Relaxed structures: F-43m AlSb(110) on R-3m RbSmSe2(10-14)

3 cells of AlSb(110) on 2 of RbSmSe2(10-14), with [1-10] along [1-210]; the film is strained by +0.9% and −1.6% in the plane and +0.1% along its normal. The learned potential PET-MAD placed the film on the substrate, for up to three pairs of terminations. DFT then relaxed up to 6 Å on each side of the interface, with the rest of the substrate held and the rest of the film rigid, and the same atoms of each slab alone.

The strained slab of F-43m AlSb(110) alone (33 Al and 33 Sb atoms), relaxed in r2SCAN+rVV10:
66
Lattice="4.289 0 0 0 18.6629 0 0 0 35.84" pbc="T T F"
Sb 4.281 2.509 6.773
Sb 4.281 8.73 6.774
Sb 4.282 14.951 6.773
Al 2.137 3.787 7.585
Al 2.137 10.008 7.585
Al 2.138 16.23 7.584
Al 0 1.195 9.103
Al 0.001 7.415 9.104
Al 0.001 13.637 9.103
Sb 2.144 5.834 9.24
Sb 2.144 12.055 9.24
Sb 2.144 18.276 9.24
Sb 4.287 2.68 11.356
Al 2.143 4.257 11.4
Sb 4.287 8.901 11.356
Al 2.143 10.478 11.4
Sb 4.287 15.122 11.356
Al 2.143 16.699 11.4
Al 4.285 1.165 13.556
Sb 2.138 5.814 13.556
Al 4.285 7.386 13.556
Sb 2.138 12.035 13.556
Al 4.285 13.607 13.556
Sb 2.138 18.256 13.556
Sb 4.283 2.704 15.738
Al 2.141 4.276 15.738
Sb 4.283 8.925 15.738
Al 2.141 10.497 15.738
Sb 4.283 15.146 15.738
Al 2.141 16.718 15.738
Al 4.285 1.165 17.919
Sb 2.138 5.814 17.919
Al 4.285 7.386 17.919
Sb 2.138 12.035 17.919
Al 4.285 13.607 17.919
Sb 2.138 18.256 17.919
Sb 4.283 2.704 20.101
Al 2.141 4.276 20.101
Sb 4.283 8.925 20.101
Al 2.141 10.497 20.101
Sb 4.283 15.146 20.101
Al 2.141 16.718 20.101
Al 4.285 1.165 22.282
Sb 2.138 5.814 22.282
Al 4.285 7.386 22.282
Sb 2.138 12.035 22.282
Al 4.285 13.607 22.282
Sb 2.138 18.256 22.282
Al 2.143 4.257 24.439
Al 2.143 10.478 24.439
Al 2.143 16.699 24.439
Sb 4.287 2.678 24.483
Sb 4.287 8.899 24.483
Sb 4.287 15.12 24.483
Sb 2.143 5.835 26.598
Sb 2.143 12.056 26.598
Sb 2.143 18.276 26.598
Al 0.001 1.196 26.737
Al 0.001 7.417 26.737
Al 0.001 13.638 26.737
Al 2.138 3.789 28.253
Al 2.138 10.01 28.253
Al 2.138 16.231 28.253
Sb 4.283 2.512 29.067
Sb 4.283 8.733 29.067
Sb 4.283 14.954 29.067
